Relaxed point defects in Pb15TiO17 (Pmm2)

Each is one defect in a periodic cell, named by the atoms that it adds and removes. Nearby atoms may have rearranged, and its site needn't be the most stable one. Unless it was free, the lattice is the bulk crystal's, which may come from another functional.

One O vacancy (O67Pb60Ti4, charge +2), relaxed in r2SCAN+rVV10:
131
Lattice="-7.6471 0 4.8947 7.6471 0 4.8947 0 32.8836 0" pbc="T T T"
Pb -0.001 0.006 0.021
Pb -0.005 4.18 0.015
Pb 0.001 8.279 0.04
Pb 0.001 12.499 0.016
Pb -0.001 20.439 0.05
Pb -0.001 24.591 0.05
Pb 0 28.731 0.03
O 0 16.276 1.366
Pb -2.029 10.385 2.447
Pb 2.033 10.389 2.44
Pb -1.9 14.644 2.376
Pb 1.901 14.64 2.378
Pb -1.925 2.044 2.537
Pb 1.923 2.044 2.535
Pb -1.927 18.387 2.519
Pb 1.928 18.386 2.52
Pb -1.914 30.794 2.549
Pb -1.885 6.219 2.57
Pb 1.882 6.218 2.564
Pb -1.918 22.508 2.593
Pb 1.918 22.508 2.592
Pb -1.913 26.653 2.566
Pb 1.913 26.653 2.567
Pb 1.915 30.794 2.55
O -1.918 0.013 3.634
O 1.918 0.014 3.634
O -1.894 4.191 3.607
O 1.893 4.189 3.605
O -3.864 10.389 3.648
O -1.914 28.736 3.643
O 1.914 28.736 3.643
O -5.682 4.232 3.679
O 5.679 4.234 3.668
O -1.732 8.553 3.713
O 1.726 8.553 3.697
O 3.863 10.391 3.652
O -1.742 12.222 3.681
O 1.739 12.228 3.668
O -5.741 20.387 3.675
O -1.924 20.403 3.693
O 1.924 20.402 3.693
O 5.74 20.388 3.676
O -1.915 24.564 3.665
O 1.914 24.564 3.665
O -0.001 2.083 3.793
O -3.729 6.358 3.849
O 3.725 6.357 3.842
O -3.764 14.525 3.844
O 3.765 14.525 3.844
O -0.001 26.65 3.847
O -3.828 26.651 3.844
O 3.827 26.651 3.845
O -3.832 30.82 3.828
O -0.001 30.82 3.83
O 3.83 30.82 3.829
O -3.806 2.115 3.863
O 3.806 2.114 3.858
O 0 6.248 3.909
O 0 14.595 3.853
O -5.719 16.36 3.939
O -1.904 16.41 3.907
O 1.904 16.41 3.908
O 5.718 16.358 3.936
O -3.823 18.233 3.917
O 3.825 18.233 3.918
O 0.001 18.279 3.891
O -3.833 22.481 3.875
O -0.001 22.479 3.868
O 3.831 22.481 3.876
Ti -3.818 16.393 4.514
Ti 3.818 16.392 4.514
Ti 0 16.461 4.515
Pb -3.815 12.446 4.849
Pb 3.811 12.445 4.848
Pb 0 4.07 4.92
Pb -3.785 4.151 4.929
Pb 3.784 4.15 4.924
Pb -3.82 8.376 4.893
Pb 3.813 8.376 4.888
Pb -3.829 24.593 4.946
Pb -0.001 24.592 4.946
Pb 3.828 24.593 4.946
Pb -3.829 28.731 4.918
Pb -0.001 28.731 4.923
Pb 3.827 28.731 4.92
Pb -3.822 32.866 4.92
Pb -0.001 32.866 4.908
Pb 3.821 32.868 4.92
Pb 0.002 8.123 5.049
Pb 0.001 12.711 4.977
Pb -3.835 20.443 4.955
Pb 3.833 20.443 4.956
Pb -0.001 20.451 4.957
O -3.85 16.325 6.264
O 3.861 16.323 6.263
O 0.002 16.408 6.257
Pb -1.934 14.551 7.334
Pb 1.935 14.553 7.334
Pb -1.811 10.394 7.415
Pb 1.811 10.393 7.408
Pb -1.912 18.343 7.418
Pb 1.912 18.343 7.418
Pb -1.927 2.088 7.469
Pb 1.928 2.09 7.473
Pb -1.945 6.247 7.459
Pb 1.946 6.242 7.464
Pb -1.91 22.506 7.487
Pb 1.909 22.506 7.485
Pb -1.909 26.654 7.459
Pb 1.908 26.653 7.459
Pb -1.906 30.805 7.452
Pb 1.906 30.805 7.451
O -1.91 0.041 8.533
O 1.91 0.042 8.534
O -1.908 8.333 8.548
O 1.906 8.331 8.542
O -1.908 12.445 8.522
O 1.907 12.447 8.517
O -1.906 28.738 8.533
O 1.905 28.738 8.531
O -1.909 24.566 8.555
O 1.909 24.566 8.555
O -0.002 2.156 8.723
O -0.002 6.247 8.678
O 0.001 14.574 8.693
O -0.001 26.65 8.743
O -0.001 30.833 8.742
O 0.002 10.388 8.797
O 0 18.217 8.805
O -0.001 22.479 8.768
Ti -0.001 16.382 9.397

One O vacancy (O67Pb60Ti4), loosely relaxed in r2SCAN+rVV10:
131
Lattice="-7.6471 0 4.8947 7.6471 0 4.8947 0 32.8836 0" pbc="T T T"
Pb -0.001 0.009 0.019
Pb -0.002 4.17 0.01
Pb 0.001 20.407 0.022
Pb 0 24.573 0.034
Pb 0 28.735 0.027
O 0 16.427 1.359
Pb -1.912 14.541 2.491
Pb 1.914 14.551 2.479
Pb -1.91 18.316 2.465
Pb 1.914 18.321 2.467
Pb -1.91 2.089 2.554
Pb 1.907 2.089 2.555
Pb 1.896 6.24 2.59
Pb -1.897 6.253 2.596
Pb -1.797 10.396 2.646
Pb 1.791 10.396 2.641
Pb -1.912 22.489 2.571
Pb 1.913 22.49 2.572
Pb -1.912 26.65 2.566
Pb 1.913 26.65 2.566
Pb -1.914 30.809 2.552
Pb 1.915 30.81 2.552
O -1.914 0.006 3.637
O 1.912 0.008 3.638
O -1.911 20.412 3.645
O 1.912 20.412 3.646
O -1.913 28.733 3.644
O 1.913 28.733 3.643
O -1.903 4.167 3.655
O 1.903 4.162 3.661
O -1.909 8.328 3.725
O 1.912 8.308 3.702
O -1.916 12.456 3.719
O 1.923 12.477 3.694
O -1.913 24.572 3.652
O 1.913 24.572 3.652
O -3.823 2.089 3.831
O -0.003 2.081 3.835
O 3.821 2.087 3.83
O -3.824 6.244 3.832
O 3.825 6.236 3.829
O -3.805 10.389 3.826
O 3.794 10.389 3.837
O -3.823 22.491 3.848
O 0 22.491 3.847
O 3.823 22.491 3.849
O -3.825 26.652 3.842
O 0 26.653 3.842
O 3.824 26.652 3.842
O -3.825 30.81 3.832
O 0 30.813 3.827
O 3.823 30.809 3.833
O -0.001 6.255 3.91
O -3.824 14.596 3.868
O 0.001 14.578 3.911
O 3.829 14.6 3.86
O -5.736 16.433 3.917
O -1.908 16.431 3.925
O 1.91 16.433 3.928
O 5.739 16.434 3.91
O -3.821 18.272 3.865
O 0.001 18.273 3.866
O 3.825 18.274 3.867
Ti -3.826 16.43 4.509
Ti 0.001 16.437 4.519
Ti 3.83 16.43 4.509
Pb -3.824 0.006 4.917
Pb -0.002 0.004 4.917
Pb 3.823 0.005 4.917
Pb -0.001 4.143 4.947
Pb -3.832 4.17 4.917
Pb 3.832 4.167 4.918
Pb -3.87 8.347 4.938
Pb 3.857 8.337 4.929
Pb -3.872 12.429 4.931
Pb 3.861 12.442 4.922
Pb 0.008 12.463 4.93
Pb -3.822 20.407 4.914
Pb -0.001 20.408 4.913
Pb 3.823 20.408 4.916
Pb -3.824 24.572 4.928
Pb -0.001 24.573 4.925
Pb 3.824 24.573 4.928
Pb -3.825 28.733 4.923
Pb 0 28.735 4.916
Pb 3.823 28.733 4.923
Pb 0.006 8.318 4.951
O -3.823 16.428 6.258
O 3.839 16.424 6.256
O 0.002 16.452 6.264
Pb -1.912 14.552 7.34
Pb 1.916 14.551 7.347
Pb -1.914 2.082 7.444
Pb 1.916 2.084 7.443
Pb -1.917 6.243 7.433
Pb 1.914 6.243 7.439
Pb -1.955 10.394 7.43
Pb 1.941 10.394 7.426
Pb -1.91 18.325 7.36
Pb 1.913 18.323 7.361
Pb -1.914 30.809 7.448
Pb 1.912 30.809 7.448
Pb -1.912 22.489 7.468
Pb 1.913 22.489 7.468
Pb -1.911 26.65 7.461
Pb 1.911 26.649 7.46
O -1.914 0.005 8.532
O 1.914 0.006 8.531
O -1.911 4.166 8.52
O 1.911 4.167 8.525
O -1.916 8.32 8.507
O 1.907 8.321 8.507
O -1.915 12.46 8.506
O 1.906 12.459 8.508
O -1.912 20.414 8.545
O 1.912 20.413 8.543
O -1.911 24.571 8.548
O 1.911 24.571 8.547
O -1.912 28.732 8.54
O 1.911 28.732 8.538
O 0 2.084 8.716
O -0.004 6.243 8.713
O -0.006 10.391 8.666
O 0 14.593 8.749
O 0 22.491 8.743
O -0.001 26.653 8.738
O -0.001 30.812 8.724
O 0.001 18.275 8.762
Ti 0 16.43 9.401
Pb -0.004 8.334 9.776
Pb -0.006 12.447 9.771

One O vacancy (O67Pb60Ti4, charge +1, atomic moments summing to 0.4 μB), loosely relaxed in r2SCAN+rVV10:
131
Lattice="-7.6471 0 4.8947 7.6471 0 4.8947 0 32.8836 0" pbc="T T T"
Pb -0.001 0.011 0.02
Pb -0.003 4.175 0.01
Pb -0.001 20.425 0.05
Pb -0.001 24.584 0.046
Pb 0 28.737 0.034
O -0.002 16.322 1.365
Pb -1.907 14.591 2.431
Pb 1.909 14.594 2.427
Pb -1.921 2.069 2.541
Pb 1.92 2.07 2.541
Pb -1.862 10.391 2.54
Pb 1.857 10.393 2.539
Pb -1.924 18.352 2.498
Pb 1.926 18.353 2.5
Pb -1.894 6.24 2.579
Pb 1.891 6.233 2.572
Pb -1.917 22.502 2.596
Pb 1.917 22.502 2.597
Pb -1.912 26.652 2.576
Pb 1.912 26.652 2.575
Pb -1.915 30.803 2.556
Pb 1.917 30.802 2.555
O -1.915 0.012 3.635
O 1.916 0.013 3.634
O -1.902 4.179 3.63
O 1.899 4.176 3.633
O -1.826 8.407 3.713
O 1.83 8.39 3.694
O -3.807 10.388 3.717
O 3.8 10.39 3.724
O -1.828 12.368 3.693
O 1.834 12.388 3.672
O -1.92 20.405 3.675
O 1.919 20.404 3.675
O 5.739 20.4 3.674
O -1.914 24.568 3.669
O 1.913 24.569 3.669
O -1.913 28.735 3.651
O 1.914 28.735 3.651
O -3.817 2.105 3.846
O -0.002 2.08 3.806
O 3.818 2.102 3.842
O -3.788 6.294 3.831
O 3.786 6.29 3.825
O -3.829 30.815 3.835
O 0 30.818 3.831
O 3.828 30.814 3.835
O -0.001 6.231 3.914
O -3.8 14.562 3.854
O 0 14.601 3.889
O 3.802 14.564 3.851
O -5.73 16.397 3.928
O -1.908 16.423 3.919
O 1.908 16.423 3.923
O 5.729 16.397 3.923
O -3.825 18.254 3.896
O 0.001 18.283 3.877
O 3.827 18.254 3.897
O -3.83 22.484 3.873
O -0.001 22.483 3.866
O 3.828 22.484 3.875
O -3.827 26.651 3.851
O 0 26.651 3.856
O 3.825 26.653 3.852
Ti -3.824 16.407 4.514
Ti 3.825 16.407 4.514
Ti 0 16.461 4.521
Pb -3.821 -0.001 4.919
Pb 3.821 -0.001 4.919
Pb -0.001 4.093 4.931
Pb -3.811 4.165 4.921
Pb 3.811 4.164 4.915
Pb -3.848 8.366 4.899
Pb 3.841 8.362 4.894
Pb -3.84 12.424 4.878
Pb 3.833 12.43 4.877
Pb 0.006 12.643 4.95
Pb -3.829 20.424 4.944
Pb -0.001 20.431 4.941
Pb 3.827 20.424 4.944
Pb -3.829 24.583 4.943
Pb -0.001 24.581 4.942
Pb 3.826 24.585 4.942
Pb -3.827 28.734 4.927
Pb 0 28.736 4.927
Pb 3.826 28.734 4.931
Pb 0 32.88 4.914
Pb 0.005 8.175 4.991
O -3.842 16.363 6.262
O 0.001 16.444 6.263
O 3.856 16.36 6.262
Pb -1.931 14.556 7.338
Pb 1.932 14.556 7.34
Pb -1.92 2.082 7.45
Pb -1.932 6.239 7.441
Pb 1.933 6.236 7.445
Pb -1.897 10.396 7.405
Pb 1.889 10.395 7.402
Pb -1.907 18.337 7.398
Pb 1.908 18.338 7.4
Pb -1.91 30.809 7.447
Pb 1.922 2.084 7.455
Pb -1.912 22.498 7.492
Pb 1.91 22.498 7.491
Pb -1.911 26.655 7.469
Pb 1.91 26.655 7.466
Pb 1.908 30.808 7.451
O -1.913 0.022 8.533
O 1.913 0.023 8.533
O -1.933 4.197 8.531
O 1.934 4.196 8.54
O -1.912 8.331 8.501
O 1.908 8.33 8.5
O -1.918 12.451 8.496
O 1.912 12.451 8.493
O -1.909 28.738 8.543
O 1.908 28.737 8.542
O 1.907 20.399 8.567
O -1.91 24.57 8.558
O 1.91 24.57 8.557
O -0.001 2.117 8.717
O -0.002 6.246 8.686
O -0.003 10.394 8.701
O 0 14.581 8.712
O 0 26.654 8.747
O -0.002 30.824 8.735
O 0 18.247 8.797
O -0.001 22.485 8.766
Ti -0.001 16.399 9.403
Pb -0.002 8.312 9.774
Pb -0.003 12.469 9.765

One O vacancy (O67Pb60Ti4, charge +2), relaxed in HSE06:
131
Lattice="-7.6471 0 4.8947 7.6471 0 4.8947 0 32.8836 0" pbc="T T T"
Pb -0.001 0.009 0.003
Pb 0 8.271 0.019
Pb 0.001 12.482 0.002
Pb -0.001 20.444 0.04
Pb -0.001 24.601 0.035
Pb -0.001 28.736 0.016
O 0.001 16.268 1.327
Pb -1.901 14.645 2.396
Pb 1.901 14.642 2.397
Pb 1.924 2.04 2.549
Pb -2.04 10.378 2.466
Pb 2.047 10.381 2.457
Pb -1.928 18.401 2.546
Pb 1.93 18.4 2.547
Pb -1.926 2.041 2.55
Pb -1.878 6.205 2.584
Pb 1.875 6.204 2.579
Pb -1.918 22.517 2.62
Pb 1.918 22.517 2.62
Pb -1.913 26.659 2.588
Pb 1.913 26.659 2.588
Pb -1.915 30.797 2.567
Pb 1.915 30.797 2.568
O -1.919 0.015 3.639
O 1.918 0.016 3.64
O -1.892 4.185 3.614
O 1.891 4.184 3.612
O -5.68 4.232 3.678
O 5.678 4.233 3.67
O -1.724 8.561 3.72
O 1.717 8.562 3.704
O -3.87 10.38 3.652
O 3.869 10.381 3.657
O -1.735 12.193 3.7
O 1.733 12.199 3.685
O -5.742 20.398 3.686
O -1.925 20.416 3.705
O 1.924 20.416 3.705
O 5.741 20.399 3.686
O -1.915 24.574 3.673
O 1.914 24.574 3.674
O -1.914 28.743 3.651
O 1.913 28.743 3.651
O -0.001 2.081 3.784
O -3.721 6.354 3.834
O 3.717 6.355 3.828
O -3.763 14.521 3.836
O 3.764 14.52 3.836
O 0.001 14.59 3.845
O -3.828 26.66 3.843
O -0.001 26.658 3.846
O 3.826 26.66 3.844
O -3.833 30.824 3.823
O -0.001 30.824 3.824
O 3.831 30.825 3.824
O -3.807 2.115 3.854
O 3.807 2.115 3.851
O 0 6.241 3.909
O -5.719 16.355 3.922
O -1.905 16.409 3.889
O 1.906 16.409 3.891
O 5.719 16.353 3.919
O -3.825 18.232 3.914
O 3.827 18.231 3.915
O 0.001 18.281 3.888
O -3.833 22.49 3.88
O 0 22.487 3.871
O 3.832 22.49 3.881
Ti -3.821 16.39 4.499
Ti 3.822 16.389 4.499
Ti 0 16.459 4.5
Pb -3.812 12.441 4.83
Pb 3.808 12.44 4.829
Pb -3.787 4.144 4.909
Pb 0 4.059 4.905
Pb 3.786 4.145 4.906
Pb -3.816 8.363 4.869
Pb 3.809 8.363 4.865
Pb -3.837 20.45 4.943
Pb -0.001 20.46 4.945
Pb 3.836 20.451 4.944
Pb -3.829 24.603 4.93
Pb -0.001 24.601 4.929
Pb 3.827 24.603 4.93
Pb -3.829 28.738 4.905
Pb -0.001 28.737 4.908
Pb 3.827 28.738 4.906
Pb -3.824 32.869 4.903
Pb -0.002 32.866 4.891
Pb 3.822 32.871 4.903
Pb 0.002 8.115 5.035
Pb 0.002 12.712 4.963
O -3.854 16.322 6.221
O 3.866 16.321 6.221
O 0.002 16.406 6.214
Pb -1.81 10.383 7.436
Pb 1.809 10.383 7.431
Pb -1.93 14.532 7.357
Pb 1.931 14.534 7.357
Pb -1.911 18.352 7.444
Pb 1.911 18.352 7.444
Pb -1.926 2.088 7.482
Pb 1.926 2.09 7.485
Pb -1.946 6.244 7.472
Pb 1.946 6.241 7.475
Pb -1.909 22.514 7.513
Pb 1.909 22.514 7.513
Pb -1.909 26.659 7.48
Pb 1.909 26.66 7.479
Pb -1.905 30.807 7.469
Pb 1.905 30.807 7.468
O -1.91 0.044 8.536
O 1.909 0.046 8.536
O 1.908 8.319 8.548
O -1.909 12.429 8.534
O 1.909 12.43 8.528
O -1.906 28.744 8.542
O 1.905 28.744 8.54
O -1.911 8.321 8.553
O -1.91 24.576 8.564
O 1.908 24.576 8.564
O -0.002 2.163 8.713
O -0.002 6.242 8.662
O 0.001 14.565 8.687
O -0.001 26.658 8.741
O 0 30.838 8.739
O 0.001 10.378 8.797
O 0 18.21 8.804
O -0.001 22.487 8.776
Ti 0 16.375 9.385
Pb -0.004 4.183 9.783

One O vacancy (O67Pb60Ti4, charge +1, atomic moments summing to 0.4 μB), relaxed in HSE06:
131
Lattice="-7.6471 0 4.8947 7.6471 0 4.8947 0 32.8836 0" pbc="T T T"
Pb -0.001 0.011 0.002
Pb -0.001 20.431 0.036
Pb -0.001 24.591 0.033
Pb -0.001 28.739 0.017
O -0.002 16.327 1.328
Pb -1.881 10.385 2.547
Pb 1.877 10.386 2.542
Pb -1.91 14.585 2.456
Pb 1.911 14.586 2.453
Pb -1.925 18.366 2.524
Pb 1.926 18.367 2.526
Pb -1.922 2.066 2.559
Pb 1.921 2.066 2.559
Pb -1.894 6.232 2.596
Pb 1.893 6.227 2.589
Pb -1.916 22.507 2.615
Pb 1.917 22.507 2.615
Pb -1.912 26.655 2.593
Pb 1.911 26.655 2.594
Pb -1.915 30.803 2.571
Pb 1.915 30.803 2.57
O -1.917 0.01 3.64
O 1.916 0.012 3.639
O -1.901 4.173 3.635
O 1.899 4.17 3.638
O -1.82 8.406 3.715
O 1.824 8.389 3.696
O -3.812 10.381 3.713
O 3.804 10.381 3.72
O -1.822 12.349 3.7
O 1.828 12.368 3.681
O -5.74 20.413 3.683
O -1.92 20.42 3.685
O 1.919 20.419 3.685
O 5.739 20.414 3.684
O -1.914 24.575 3.675
O 1.913 24.575 3.675
O 5.737 24.577 3.672
O -1.913 28.738 3.655
O 1.913 28.739 3.655
O -3.818 2.102 3.839
O -0.002 2.076 3.799
O 3.818 2.102 3.837
O -3.786 6.291 3.823
O 3.786 6.286 3.817
O 3.802 14.562 3.848
O -3.826 26.657 3.847
O 3.825 26.658 3.848
O -3.828 30.817 3.828
O 0 30.818 3.825
O 3.827 30.817 3.828
O -0.001 6.229 3.913
O -3.799 14.561 3.851
O 0 14.598 3.888
O -5.729 16.396 3.917
O -1.907 16.423 3.907
O 1.908 16.423 3.91
O 5.729 16.396 3.912
O -3.825 18.255 3.894
O 0.001 18.284 3.876
O 3.826 18.255 3.895
O -3.829 22.493 3.873
O 0 22.491 3.865
O 3.828 22.493 3.874
O -0.001 26.656 3.851
Ti -3.824 16.408 4.503
Ti 3.826 16.408 4.503
Ti 0 16.461 4.511
Pb -3.823 -0.002 4.901
Pb 3.822 -0.001 4.901
Pb -0.002 4.088 4.915
Pb -3.812 4.162 4.9
Pb 3.813 4.161 4.896
Pb -3.844 8.363 4.88
Pb 3.836 8.356 4.875
Pb -3.835 12.414 4.862
Pb 3.829 12.42 4.859
Pb 0.006 12.648 4.949
Pb -3.829 20.432 4.929
Pb -0.001 20.44 4.927
Pb 3.827 20.432 4.93
Pb -3.828 24.591 4.928
Pb -0.001 24.589 4.928
Pb 3.826 24.591 4.928
Pb -3.827 28.738 4.91
Pb -0.001 28.739 4.911
Pb 3.825 28.739 4.911
Pb -0.001 32.877 4.894
Pb 0.006 8.159 4.991
O -3.841 16.366 6.224
O 0.002 16.445 6.226
O 3.855 16.363 6.224
Pb -1.896 10.388 7.417
Pb 1.887 10.388 7.413
Pb -1.928 14.543 7.364
Pb 1.929 14.543 7.368
Pb -1.906 18.348 7.425
Pb 1.907 18.347 7.427
Pb -1.92 2.081 7.467
Pb 1.921 2.083 7.47
Pb -1.93 6.237 7.455
Pb 1.931 6.236 7.46
Pb -1.91 22.504 7.512
Pb 1.91 22.505 7.511
Pb -1.911 26.656 7.486
Pb 1.91 26.656 7.485
Pb -1.909 30.809 7.468
Pb 1.909 30.809 7.469
O -1.913 0.023 8.538
O 1.912 0.024 8.537
O -1.934 4.194 8.535
O 1.934 4.194 8.543
O -1.913 8.324 8.509
O 1.908 8.324 8.509
O -1.918 12.435 8.51
O 1.913 12.435 8.508
O -1.909 28.74 8.547
O 1.909 28.74 8.547
O 1.91 24.577 8.566
O -0.001 2.118 8.711
O -0.002 6.244 8.681
O -0.003 10.384 8.695
O 0 14.577 8.715
O -0.001 26.658 8.743
O 0 30.825 8.73
O 0 18.247 8.796
O -0.001 22.493 8.768
Ti -0.001 16.398 9.393
Pb -0.003 4.175 9.78
Pb -0.002 8.307 9.762
Pb -0.002 12.454 9.755

One O vacancy (O67Pb60Ti4), relaxed in HSE06:
131
Lattice="-7.6471 0 4.8947 7.6471 0 4.8947 0 32.8836 0" pbc="T T T"
Pb 0 0.009 0
Pb 0 20.415 0.009
Pb 0 24.58 0.019
Pb -0.001 28.737 0.009
O 0 16.427 1.321
Pb -1.913 14.53 2.516
Pb 1.914 14.54 2.506
Pb -1.911 18.328 2.492
Pb 1.913 18.331 2.495
Pb -1.911 2.087 2.572
Pb 1.91 2.087 2.573
Pb -1.9 6.246 2.611
Pb 1.898 6.236 2.604
Pb -1.812 10.389 2.647
Pb 1.805 10.391 2.642
Pb -1.911 22.496 2.593
Pb 1.913 22.496 2.594
Pb -1.912 26.653 2.582
Pb 1.912 26.653 2.582
Pb -1.913 30.81 2.568
Pb 1.913 30.811 2.569
O -1.914 0.006 3.642
O 1.912 0.007 3.642
O -1.913 28.736 3.648
O 1.912 28.736 3.648
O -1.904 4.162 3.659
O 1.902 4.159 3.664
O -1.905 8.322 3.725
O 1.91 8.302 3.702
O -1.911 12.439 3.726
O 1.919 12.462 3.702
O -1.911 20.427 3.657
O 1.912 20.426 3.658
O -1.912 24.579 3.659
O 1.912 24.579 3.658
O -3.824 2.089 3.825
O -0.002 2.078 3.83
O 3.823 2.088 3.824
O -3.825 6.238 3.826
O 3.824 6.231 3.821
O -3.808 10.381 3.825
O 3.796 10.381 3.834
O -3.823 22.499 3.848
O 0 22.499 3.847
O 3.823 22.499 3.849
O -3.824 26.657 3.836
O 0 26.657 3.836
O 3.824 26.657 3.836
O -3.824 30.812 3.826
O -0.001 30.812 3.821
O 3.823 30.812 3.826
O -0.002 6.25 3.903
O -3.825 14.595 3.864
O 0 14.579 3.909
O 3.83 14.598 3.858
O -5.737 16.433 3.905
O -1.908 16.432 3.913
O 1.91 16.433 3.916
O 5.739 16.434 3.9
O -3.821 18.274 3.864
O 0.001 18.276 3.865
O 3.824 18.275 3.865
Ti -3.826 16.43 4.498
Ti 0.001 16.438 4.509
Ti 3.83 16.43 4.497
Pb -3.824 0.007 4.897
Pb -0.002 0.001 4.898
Pb 3.823 0.008 4.897
Pb -0.003 4.14 4.928
Pb -3.832 4.168 4.899
Pb 3.832 4.166 4.899
Pb -3.866 8.342 4.922
Pb 0.008 8.298 4.946
Pb 3.853 8.333 4.915
Pb -3.867 12.418 4.917
Pb 3.856 12.43 4.91
Pb 0.009 12.471 4.926
Pb -3.822 20.415 4.901
Pb -0.001 20.417 4.901
Pb 3.822 20.415 4.903
Pb -3.824 24.58 4.912
Pb 0 24.58 4.911
Pb 3.823 24.58 4.912
Pb -3.824 28.736 4.904
Pb -0.001 28.736 4.901
Pb 3.823 28.736 4.903
O -3.824 16.427 6.22
O 3.839 16.424 6.219
O 0.002 16.454 6.228
Pb -1.956 10.387 7.444
Pb 1.941 10.387 7.44
Pb -1.911 14.541 7.369
Pb 1.914 14.539 7.375
Pb -1.91 18.335 7.387
Pb 1.913 18.334 7.389
Pb -1.914 2.081 7.459
Pb 1.914 2.083 7.46
Pb -1.916 6.24 7.452
Pb 1.915 6.24 7.456
Pb -1.911 22.495 7.49
Pb 1.912 22.496 7.49
Pb -1.911 26.653 7.477
Pb 1.911 26.653 7.477
Pb -1.912 30.81 7.465
Pb 1.912 30.81 7.464
O -1.913 0.006 8.537
O 1.913 0.007 8.536
O -1.911 4.162 8.525
O 1.91 4.163 8.53
O -1.917 8.314 8.515
O 1.908 8.316 8.515
O -1.916 12.444 8.519
O 1.908 12.443 8.52
O -1.912 28.736 8.544
O 1.911 28.735 8.543
O -1.912 20.428 8.557
O 1.913 20.427 8.555
O -1.911 24.579 8.554
O 1.911 24.579 8.554
O 0 2.083 8.711
O -0.003 6.24 8.709
O -0.006 10.383 8.659
O 0 14.591 8.75
O 0 22.499 8.744
O 0 26.657 8.733
O 0 30.813 8.719
O 0.002 18.277 8.761
Ti 0 16.431 9.39
Pb -0.003 4.168 9.783
Pb -0.004 8.328 9.761
Pb -0.004 12.437 9.757
